Relaxed surfaces of Pm2Sn2O7 (Fd-3m)

Miller indices refer to the conventional cell with roughly a = 10.5 Å. A slab's termination, or an adsorbate's site, needn't be the most stable one. Unless it was free, the lattice is the bulk crystal's, which may come from another functional.

A (331) slab (70 O, 20 Pm and 20 Sn atoms), relaxed in r2SCAN+rVV10 with the first 43 atoms held:
110
Lattice="7.4537 0 0 3.7268 16.2449 0 0 0 27.9766" pbc="T T F"
Sn 3.727 5.985 11.769
Sn 7.454 5.985 11.769
Pm 5.59 14.107 11.769
Sn 9.317 14.107 11.769
O 5.59 5.125 11.972
O 3.42 12.895 12.371
O 7.761 12.895 12.371
O 1.863 2.56 12.577
O 5.59 2.137 12.676
Pm 3.727 0.855 12.979
Pm 7.454 0.855 12.979
O 4.034 7.624 12.982
O 7.146 7.624 12.982
Sn 5.59 8.977 12.979
Pm 9.317 8.977 12.979
O 4.034 10.33 12.975
O 7.146 10.33 12.975
O 5.59 15.817 13.281
O 9.317 15.394 13.381
O 3.42 5.059 13.586
O 7.761 5.059 13.586
O 5.59 12.829 13.985
Sn 1.863 3.847 14.188
Pm 5.59 3.847 14.188
Sn 3.727 11.97 14.188
Sn 7.454 11.97 14.188
O 9.317 11.11 14.39
O 3.42 2.635 14.789
O 7.761 2.635 14.789
O 5.59 8.545 14.995
O 1.863 8.122 15.095
O 4.034 0.07 15.394
O 7.146 0.07 15.394
Pm 3.727 6.84 15.397
Pm 7.454 6.84 15.397
O 3.42 13.609 15.4
O 7.761 13.609 15.4
Pm 5.59 14.962 15.397
Sn 9.317 14.962 15.397
O 5.59 5.557 15.699
O 1.863 5.134 15.799
O 4.034 11.044 16.005
O 7.146 11.044 16.005
O 5.59 6.78 7.796
O 1.863 6.497 7.882
Pm 3.744 5.319 8.308
Pm 7.436 5.319 8.308
O 1.863 3.6 8.516
O 5.59 3.923 8.481
O 5.59 0.209 8.709
O 3.895 9.422 8.89
O 7.286 9.422 8.89
O 5.59 15.704 9.018
Sn 5.59 8.264 9.223
Pm 9.317 8.236 9.305
Sn 3.739 0.038 9.44
Sn 7.442 0.038 9.44
O 4.071 6.92 10.005
O 7.109 6.92 10.005
O 9.317 12.831 10.174
O 5.59 12.458 10.317
Sn 1.863 3.068 10.432
O 3.495 1.692 10.484
O 7.686 1.692 10.484
Pm 5.59 3.199 10.525
Pm 3.745 11.144 10.526
Pm 7.436 11.144 10.526
O 3.444 4.338 10.624
O 7.737 4.338 10.624
O 5.59 9.406 10.988
O 9.317 9.879 10.961
O 7.688 15.344 11.169
O 10.946 15.344 11.169
O 1.863 6.821 11.615
O 5.59 2.635 16.409
Pm 9.317 9.992 16.446
Sn 5.59 9.877 16.546
Sn 3.751 1.711 16.63
Sn 7.43 1.711 16.63
O 1.863 0.888 16.863
O 4.009 8.623 17.189
O 7.172 8.623 17.189
O 9.317 14.372 17.398
O 5.59 14.162 17.59
Sn 1.863 4.654 17.705
O 3.432 3.428 17.783
O 7.748 3.428 17.783
Pm 5.59 4.617 17.813
O 3.375 6.006 17.989
O 7.805 6.006 17.989
Pm 3.723 12.873 18.112
Pm 7.458 12.873 18.112
O 5.59 11.112 18.184
O 9.317 11.405 18.252
O 4.114 0.753 18.37
O 7.067 0.753 18.37
Sn 9.317 15.687 18.916
Pm 5.59 15.904 18.94
Sn 3.818 7.728 18.959
Sn 7.362 7.728 18.959
O 5.59 6.728 19.161
O 9.317 8.298 19.207
O 3.539 14.713 19.576
O 7.641 14.713 19.576
Sn 5.59 10.633 20.135
O 4.124 9.149 20.306
O 7.057 9.149 20.306
Pm 9.317 10.491 20.255
O 3.907 11.745 20.288
O 7.273 11.745 20.288

A (110) slab (42 O, 12 Pm and 12 Sn atoms), relaxed in r2SCAN+rVV10:
66
Lattice="7.4537 0 0 0 10.5411 0 0 0 26.6605" pbc="T T F"
Sn 5.59 7.815 7.741
Pm 1.863 8.805 7.826
O 1.129 0.599 7.933
O 2.598 0.599 7.933
O 4.103 9.049 8.284
O 7.078 9.049 8.284
O 1.863 6.838 9.245
O 5.59 0.86 9.598
O 5.59 4.098 9.638
O 5.59 6.948 9.598
Sn 3.759 0.009 9.655
Sn 7.422 0.009 9.655
O 1.863 3.815 9.668
Pm 0.042 5.245 9.797
Pm 3.685 5.245 9.797
O 1.863 9.646 9.925
O 0.307 1.387 11.102
O 3.419 1.387 11.102
O 4.07 9.275 11.234
O 7.111 9.275 11.234
Pm 5.59 2.625 11.35
Sn 1.863 2.694 11.406
Pm 1.863 7.91 11.441
Sn 5.59 7.922 11.445
O 0.275 3.956 11.806
O 3.452 3.956 11.806
O 3.992 6.61 11.75
O 7.188 6.61 11.75
Pm 0.002 0.031 13.33
Pm 3.725 0.031 13.33
O 5.59 1.351 13.33
O 1.863 1.801 13.33
O 5.59 4.494 13.33
Sn 3.736 5.286 13.33
Sn 7.444 5.286 13.33
O 1.863 6.108 13.33
O 5.59 8.7 13.33
O 1.863 9.203 13.33
O 0.275 3.956 14.855
O 3.452 3.956 14.855
O 3.992 6.61 14.91
O 7.188 6.61 14.91
Pm 1.863 7.91 15.219
Sn 5.59 7.922 15.215
Pm 5.59 2.625 15.311
Sn 1.863 2.694 15.254
O 4.07 9.275 15.427
O 7.111 9.275 15.427
O 0.307 1.387 15.559
O 3.419 1.387 15.559
O 1.863 9.646 16.736
Pm 0.042 5.245 16.864
Pm 3.685 5.245 16.864
Sn 3.759 0.009 17.006
Sn 7.422 0.009 17.006
O 1.863 3.815 16.992
O 5.59 4.098 17.022
O 5.59 0.86 17.063
O 5.59 6.948 17.063
O 1.863 6.838 17.416
O 4.103 9.049 18.376
O 7.078 9.049 18.376
O 1.129 0.599 18.727
O 2.598 0.599 18.727
Pm 1.863 8.805 18.835
Sn 5.59 7.815 18.92

A (331) slab (70 O, 20 Pm and 20 Sn atoms), relaxed in r2SCAN+rVV10 with the first 42 atoms held:
110
Lattice="7.4537 0 0 3.7268 16.2449 0 0 0 27.3657" pbc="T T F"
O 1.863 6.844 11.567
Sn 3.727 5.985 11.769
Sn 7.454 5.985 11.769
Pm 5.59 14.107 11.769
Sn 9.317 14.107 11.769
O 5.59 5.125 11.972
O 3.42 12.895 12.371
O 7.761 12.895 12.371
O 1.863 2.56 12.577
O 5.59 2.137 12.676
Pm 3.727 0.855 12.979
Pm 7.454 0.855 12.979
O 4.034 7.624 12.982
O 7.146 7.624 12.982
Sn 5.59 8.977 12.979
Pm 9.317 8.977 12.979
O 4.034 10.33 12.975
O 7.146 10.33 12.975
O 5.59 15.817 13.281
O 9.317 15.394 13.381
O 3.42 5.059 13.586
O 7.761 5.059 13.586
O 5.59 12.829 13.985
Sn 1.863 3.847 14.188
Pm 5.59 3.847 14.188
Sn 3.727 11.97 14.188
Sn 7.454 11.97 14.188
O 9.317 11.11 14.39
O 3.42 2.635 14.789
O 7.761 2.635 14.789
O 5.59 8.545 14.995
O 1.863 8.122 15.095
O 4.034 0.07 15.394
O 7.146 0.07 15.394
Pm 3.727 6.84 15.397
Pm 7.454 6.84 15.397
O 3.42 13.609 15.4
O 7.761 13.609 15.4
Pm 5.59 14.962 15.397
Sn 9.317 14.962 15.397
O 5.59 5.557 15.699
O 1.863 5.134 15.799
O 5.59 6.694 7.774
O 1.863 6.444 7.86
O 3.54 12.177 8.091
O 7.641 12.177 8.091
Pm 5.59 13.389 8.112
O 7.814 14.771 8.082
O 10.82 14.771 8.082
Sn 9.317 13.303 8.227
Pm 3.724 5.222 8.319
Pm 7.456 5.222 8.319
O 5.59 3.902 8.443
O 1.863 3.581 8.51
O 3.91 9.289 8.846
O 7.271 9.289 8.846
Sn 5.59 8.149 9.21
O 5.59 0.847 9.254
Pm 9.317 8.138 9.293
O 5.59 15.494 9.39
Sn 7.528 16.205 9.426
Sn 11.106 16.205 9.426
O 4.065 6.884 9.991
O 7.115 6.884 9.991
O 5.59 12.523 10.137
O 9.317 12.863 10.177
Pm 3.746 11.052 10.334
Pm 7.434 11.052 10.334
Sn 1.863 3.013 10.441
Pm 5.59 2.999 10.437
O 3.388 1.61 10.508
O 7.792 1.61 10.508
O 3.445 4.312 10.624
O 7.736 4.312 10.624
O 5.59 9.408 10.947
O 9.317 9.894 10.9
O 7.729 15.311 11.214
O 10.905 15.311 11.214
O 4.006 11.002 15.98
O 7.175 11.002 15.98
O 5.59 2.608 16.44
Pm 9.317 10.031 16.476
Sn 3.737 1.661 16.635
Sn 7.444 1.661 16.635
Sn 5.59 9.928 16.649
O 1.863 0.864 16.881
O 3.963 8.632 17.272
O 7.218 8.632 17.272
O 9.317 14.412 17.34
O 5.59 14.194 17.518
Pm 5.59 4.47 17.742
Sn 1.863 4.618 17.694
O 3.422 3.387 17.783
O 7.758 3.387 17.783
Pm 3.719 12.813 17.854
Pm 7.461 12.813 17.854
O 3.455 5.944 18.014
O 7.726 5.944 18.014
O 9.317 11.541 18.096
O 5.59 11.264 18.186
O 4.115 0.697 18.386
O 7.066 0.697 18.386
Sn 9.317 15.596 18.929
Pm 5.59 15.819 18.949
Sn 3.72 7.681 18.987
Sn 7.46 7.681 18.987
O 3.548 14.571 19.53
O 7.632 14.571 19.53
O 5.59 7.281 19.641
O 1.863 8.027 19.66

A (331) slab (70 O, 20 Pm and 20 Sn atoms), relaxed in r2SCAN+rVV10 with the first 42 atoms held:
110
Lattice="7.4537 0 0 3.7268 16.2449 0 0 0 27.3657" pbc="T T F"
O 1.863 6.844 11.567
Sn 3.727 5.985 11.769
Sn 7.454 5.985 11.769
Pm 5.59 14.107 11.769
Sn 9.317 14.107 11.769
O 5.59 5.125 11.972
O 3.42 12.895 12.371
O 7.761 12.895 12.371
O 1.863 2.56 12.577
O 5.59 2.137 12.676
Pm 3.727 0.855 12.979
Pm 7.454 0.855 12.979
O 4.034 7.624 12.982
O 7.146 7.624 12.982
Sn 5.59 8.977 12.979
Pm 9.317 8.977 12.979
O 4.034 10.33 12.975
O 7.146 10.33 12.975
O 5.59 15.817 13.281
O 9.317 15.394 13.381
O 3.42 5.059 13.586
O 7.761 5.059 13.586
O 5.59 12.829 13.985
Sn 1.863 3.847 14.188
Pm 5.59 3.847 14.188
Sn 3.727 11.97 14.188
Sn 7.454 11.97 14.188
O 9.317 11.11 14.39
O 3.42 2.635 14.789
O 7.761 2.635 14.789
O 5.59 8.545 14.995
O 1.863 8.122 15.095
O 4.034 0.07 15.394
O 7.146 0.07 15.394
Pm 3.727 6.84 15.397
Pm 7.454 6.84 15.397
O 3.42 13.609 15.4
O 7.761 13.609 15.4
Pm 5.59 14.962 15.397
Sn 9.317 14.962 15.397
O 5.59 5.557 15.699
O 1.863 5.134 15.799
O 5.59 6.7 7.774
O 1.863 6.441 7.859
O 3.54 12.17 8.092
O 7.64 12.17 8.092
Pm 5.59 13.387 8.111
O 7.815 14.762 8.079
O 10.819 14.762 8.079
Sn 9.317 13.296 8.228
Pm 3.726 5.222 8.32
Pm 7.455 5.222 8.32
O 5.59 3.904 8.441
O 1.863 3.584 8.51
O 3.909 9.293 8.849
O 7.271 9.293 8.849
O 5.59 0.847 9.24
Sn 5.59 8.155 9.214
Pm 9.317 8.137 9.3
O 5.59 15.498 9.374
Sn 7.53 16.203 9.42
Sn 11.104 16.203 9.42
O 4.066 6.887 9.987
O 7.115 6.887 9.987
O 5.59 12.525 10.135
O 9.317 12.859 10.178
Sn 1.863 3.012 10.449
Pm 5.59 2.997 10.44
Pm 3.746 11.057 10.352
Pm 7.435 11.057 10.352
O 3.39 1.613 10.497
O 7.791 1.613 10.497
O 3.444 4.315 10.616
O 7.737 4.315 10.616
O 5.59 9.413 10.943
O 9.317 9.892 10.894
O 7.729 15.309 11.206
O 10.905 15.309 11.206
O 4.007 11 15.975
O 7.173 11 15.975
O 5.59 2.616 16.441
Pm 9.317 10.023 16.489
Sn 3.741 1.667 16.642
Sn 7.439 1.667 16.642
Sn 5.59 9.924 16.656
O 1.863 0.869 16.877
O 3.972 8.634 17.271
O 7.209 8.634 17.271
O 9.317 14.413 17.338
O 5.59 14.198 17.515
Sn 1.863 4.617 17.691
O 3.425 3.387 17.79
O 7.756 3.387 17.79
Pm 5.59 4.504 17.756
Pm 3.722 12.811 17.858
Pm 7.459 12.811 17.858
O 3.441 5.952 17.958
O 7.74 5.952 17.958
O 9.317 11.547 18.092
O 5.59 11.275 18.183
O 4.114 0.69 18.386
O 7.067 0.69 18.386
Sn 9.317 15.592 18.93
Pm 5.59 15.822 18.948
Sn 3.724 7.66 18.986
Sn 7.457 7.66 18.986
O 5.59 7.107 19.547
O 3.549 14.567 19.53
O 7.632 14.567 19.53
O 1.863 8.023 19.637

A (111) slab (28 O, 8 Pm and 8 Sn atoms), relaxed in r2SCAN+rVV10 with the first 19 atoms held:
44
Lattice="7.4537 0 0 -3.7268 6.4551 0 0 0 26.1303" pbc="T T F"
O -1.863 5.379 10.532
Pm 1.863 1.076 11.293
Sn 5.59 1.076 11.293
Pm 0 4.303 11.293
Pm 3.727 4.303 11.293
O 1.863 3.228 12.054
O 4.034 0.177 12.304
O 7.146 0.177 12.304
O 5.59 2.873 12.304
O 1.863 0.721 13.826
O -0.307 4.481 13.826
O 4.034 4.481 13.826
Sn 0 0 14.336
Sn 3.727 0 14.336
Sn -1.863 3.228 14.336
Pm 1.863 3.228 14.336
O -0.307 1.974 14.846
O 4.034 1.974 14.846
O 1.863 5.734 14.846
O 4.023 0.171 7.672
O 7.158 0.171 7.672
O 5.59 2.886 7.672
Pm -1.863 5.379 8.218
Sn -0.057 2.119 8.261
Sn 3.784 2.119 8.261
Sn 1.863 5.445 8.261
O 1.863 1.422 8.567
O 0.3 4.13 8.567
O 3.427 4.13 8.567
O -0.305 1.976 10.242
O 4.032 1.976 10.242
O 1.863 5.731 10.242
O -1.863 3.626 16.314
O -3.382 6.256 16.314
O -0.345 6.256 16.314
O 1.863 3.228 16.513
Pm -0.01 2.146 17.4
Pm 3.736 2.146 17.4
Pm 1.863 5.39 17.4
Sn -1.863 5.379 17.494
O 5.59 1.076 18.047
O 1.863 0.862 18.259
O -0.185 4.41 18.259
O 3.912 4.41 18.259

A (211) slab (70 O, 20 Pm and 20 Sn atoms), relaxed in r2SCAN+rVV10 with the first 40 atoms held:
110
Lattice="7.4537 0 0 0 18.2577 0 0 0 26.2384" pbc="T T F"
O 0.307 5.576 11.145
O 3.42 5.576 11.145
O 0.307 10.14 11.145
O 3.42 10.14 11.145
O 5.59 11.662 11.689
O 5.59 16.226 11.689
Pm 1.863 0 12.043
Sn 5.59 0 12.043
O 1.863 2.282 12.043
Sn 1.863 9.129 12.043
Pm 5.59 9.129 12.043
O 1.863 15.975 12.043
O 5.59 2.031 12.398
O 5.59 6.596 12.398
O 0.307 8.117 12.942
O 3.42 8.117 12.942
O 0.307 12.682 12.942
O 3.42 12.682 12.942
Sn 0 6.086 13.119
Sn 3.727 6.086 13.119
Pm 0 15.215 13.119
Pm 3.727 15.215 13.119
O 4.034 4.055 13.297
O 7.146 4.055 13.297
O 4.034 17.748 13.297
O 7.146 17.748 13.297
O 1.863 5.576 13.84
O 1.863 10.14 13.84
Pm 1.863 3.043 14.195
Sn 5.59 3.043 14.195
O 5.59 9.89 14.195
Sn 1.863 12.172 14.195
Pm 5.59 12.172 14.195
O 5.59 14.454 14.195
O 1.863 0.51 14.55
O 1.863 14.203 14.55
O 4.034 2.031 15.093
O 7.146 2.031 15.093
O 4.034 6.596 15.093
O 7.146 6.596 15.093
O 1.863 9.47 7.619
Pm 5.59 2.637 7.79
O 5.59 14.319 7.947
O 5.59 0.231 7.987
Sn 5.59 12.487 8.361
O 0.086 1.95 8.515
O 3.641 1.95 8.515
O 0.17 6.639 8.709
O 3.557 6.639 8.709
Sn 3.779 0.015 8.928
Sn 7.401 0.015 8.928
Pm 0.204 8.975 8.907
Pm 3.523 8.975 8.907
O 4.073 11.489 8.943
O 7.108 11.489 8.943
O 3.942 16.279 9.111
O 7.239 16.279 9.111
O 1.863 17.769 9.325
O 5.59 3.819 9.64
O 1.863 3.982 9.67
Sn 1.863 5.996 9.737
O 5.59 8.464 9.834
Sn 5.59 15.324 9.827
Pm 1.863 15.161 9.88
Pm 5.59 6.166 9.959
O 1.863 8.081 10.296
O 1.863 12.79 10.402
O 4.093 14.129 10.62
O 7.088 14.129 10.62
O 4.001 0.494 10.839
O 7.18 0.494 10.839
Pm 0.068 3.147 10.872
Pm 3.659 3.147 10.872
Sn 0.041 12.141 10.996
Sn 3.686 12.141 10.996
Pm 0.038 9.06 15.321
Pm 3.689 9.06 15.321
O 0.303 16.205 15.347
O 3.423 16.205 15.347
Sn 0.031 18.243 15.326
Sn 3.696 18.243 15.326
O 0.282 11.664 15.386
O 3.445 11.664 15.386
O 5.59 4.027 15.963
O 5.59 17.622 15.999
O 1.863 8.281 16.288
Pm 5.59 15.162 16.309
O 1.863 3.666 16.401
Pm 1.863 6.059 16.352
Sn 1.863 15.267 16.389
Sn 5.59 6.071 16.465
O 5.59 8.13 16.751
O 5.59 12.71 16.832
O 0.205 14.235 17.127
O 3.522 14.235 17.127
O 0.09 0.653 17.281
O 3.637 0.653 17.281
Pm 3.868 3.103 17.262
Pm 7.312 3.103 17.262
Sn 0.101 12.223 17.297
Sn 3.626 12.223 17.297
O 3.93 5.449 17.523
O 7.251 5.449 17.523
O 4.084 10.3 17.631
O 7.097 10.3 17.631
O 1.863 16.617 17.844
Pm 5.59 0.192 18.241
O 1.863 12.094 18.166
Sn 5.59 9.268 18.438
O 5.59 2.297 18.575

A (111) slab (112 O, 32 Pm and 32 Sn atoms), relaxed in r2SCAN+rVV10 with the first 76 atoms held:
176
Lattice="14.9073 0 0 -7.4537 12.9101 0 0 0 27.6518" pbc="T T F"
O -1.863 3.582 11.803
O 5.59 3.582 11.803
O -3.42 6.278 11.803
O -0.307 6.278 11.803
O 4.034 6.278 11.803
O 7.146 6.278 11.803
O -5.59 10.037 11.803
O 1.863 10.037 11.803
O -7.146 12.733 11.803
O -4.034 12.733 11.803
O 0.307 12.733 11.803
O 3.42 12.733 11.803
O 1.863 3.228 12.054
O 9.317 3.228 12.054
O -1.863 9.683 12.054
O 5.59 9.683 12.054
Pm 0 2.152 12.814
Pm 3.727 2.152 12.814
Pm 7.454 2.152 12.814
Pm 11.18 2.152 12.814
Sn -1.863 5.379 12.814
Pm 1.863 5.379 12.814
Sn 5.59 5.379 12.814
Pm 9.317 5.379 12.814
Pm -3.727 8.607 12.814
Pm 0 8.607 12.814
Pm 3.727 8.607 12.814
Pm 7.454 8.607 12.814
Sn -5.59 11.834 12.814
Pm -1.863 11.834 12.814
Sn 1.863 11.834 12.814
Pm 5.59 11.834 12.814
O 5.59 1.076 13.575
O 13.044 1.076 13.575
O 1.863 7.531 13.575
O 9.317 7.531 13.575
O 1.863 0.721 13.826
O 9.317 0.721 13.826
O -0.307 4.481 13.826
O 4.034 4.481 13.826
O 7.146 4.481 13.826
O 11.488 4.481 13.826
O -1.863 7.176 13.826
O 5.59 7.176 13.826
O -4.034 10.936 13.826
O 0.307 10.936 13.826
O 3.42 10.936 13.826
O 7.761 10.936 13.826
O 0.307 2.329 15.347
O 3.42 2.329 15.347
O 7.761 2.329 15.347
O 10.873 2.329 15.347
O 1.863 5.024 15.347
O 9.317 5.024 15.347
O -3.42 8.784 15.347
O -0.307 8.784 15.347
O 4.034 8.784 15.347
O 7.146 8.784 15.347
O -1.863 11.479 15.347
O 5.59 11.479 15.347
Sn 1.863 1.076 15.857
Pm 5.59 1.076 15.857
Sn 9.317 1.076 15.857
Pm 13.044 1.076 15.857
Sn 0 4.303 15.857
Sn 3.727 4.303 15.857
Sn 7.454 4.303 15.857
Sn 11.18 4.303 15.857
Sn -1.863 7.531 15.857
Pm 1.863 7.531 15.857
Sn 5.59 7.531 15.857
Pm 9.317 7.531 15.857
Sn -3.727 10.758 15.857
Sn 0 10.758 15.857
Sn 3.727 10.758 15.857
Sn 7.454 10.758 15.857
O 5.525 1.114 8.754
O 13.11 1.114 8.754
O 1.863 7.455 8.754
O 1.863 0.721 9.248
O 9.317 0.729 9.25
O -0.307 4.481 9.248
O 4.034 4.481 9.248
O 0.3 10.932 9.25
O 3.427 10.932 9.25
O 7.11 4.428 9.259
O 11.524 4.428 9.259
O -1.8 7.171 9.259
O 5.527 7.171 9.259
O -4.007 10.993 9.259
O 7.733 10.993 9.259
Sn 7.382 0.041 9.788
Sn 11.252 0.041 9.788
Sn 3.817 0.104 9.773
Sn 14.817 0.104 9.773
Sn 5.545 3.097 9.773
Sn 13.089 3.097 9.773
Pm 1.863 3.228 9.788
Pm 9.317 3.162 9.759
Sn -3.588 6.375 9.807
Sn 7.315 6.375 9.807
Sn 0.135 6.481 9.773
Sn 3.592 6.481 9.773
Sn 1.863 9.6 9.788
Pm -1.807 9.715 9.759
Pm 5.534 9.715 9.759
Sn -5.59 9.843 9.807
O 9.317 5.777 10.031
O -4.071 8.408 10.031
O 7.798 8.408 10.031
O 7.288 2.047 10.395
O 11.346 2.047 10.395
O -0.137 2.073 10.447
O 3.863 2.073 10.447
O 1.863 5.537 10.447
O 0.173 8.515 10.395
O 3.553 8.515 10.395
O -1.856 12.03 10.395
O 5.583 12.03 10.395
O -3.453 6.297 16.309
O 7.18 6.297 16.309
O -5.59 9.999 16.309
O 1.863 10.021 16.329
O 0.293 12.741 16.329
O 3.434 12.741 16.329
O -1.897 3.634 16.413
O 5.624 3.634 16.413
O -0.368 6.281 16.413
O 4.095 6.281 16.413
O -7.119 12.678 16.413
O -4.062 12.678 16.413
O 9.317 1.345 17.836
O -0.233 10.624 17.836
O 3.96 10.624 17.836
O 1.863 1.454 17.864
O 0.328 4.114 17.864
O 3.399 4.114 17.864
O 7.93 4.248 17.924
O 10.704 4.248 17.924
O -2.053 7.971 17.924
O 5.78 7.971 17.924
O -3.44 10.374 17.924
O 7.167 10.374 17.924
O 5.579 1.083 18.082
O 13.056 1.083 18.082
O 1.863 7.518 18.082
O 9.317 7.531 18.486
Pm -3.55 6.353 18.641
Pm 7.277 6.353 18.641
Pm -5.59 9.886 18.641
Sn 9.317 2.982 18.928
Pm 1.863 9.691 18.914
Sn -1.651 9.805 18.928
Sn 5.378 9.805 18.928
Pm 0.007 12.906 18.914
Pm 3.72 12.906 18.914
Pm 0.03 0.099 18.968
Pm 3.697 0.099 18.968
Pm -1.763 3.204 18.968
Sn 1.863 3.228 19.036
Pm 5.49 3.204 18.968
Pm 0.071 6.38 18.968
Pm 3.656 6.38 18.968
O -1.888 5.394 19.64
O 5.615 5.394 19.64
O -5.59 11.806 19.64
O 1.863 11.834 19.595
O 0.184 2.258 19.839
O 3.543 2.258 19.839
O 7.641 2.282 19.798
O 10.993 2.282 19.798
O 1.863 5.167 19.839
O -0.207 8.704 19.798
O 3.934 8.704 19.798
O -1.883 11.606 19.798
O 5.609 11.606 19.798
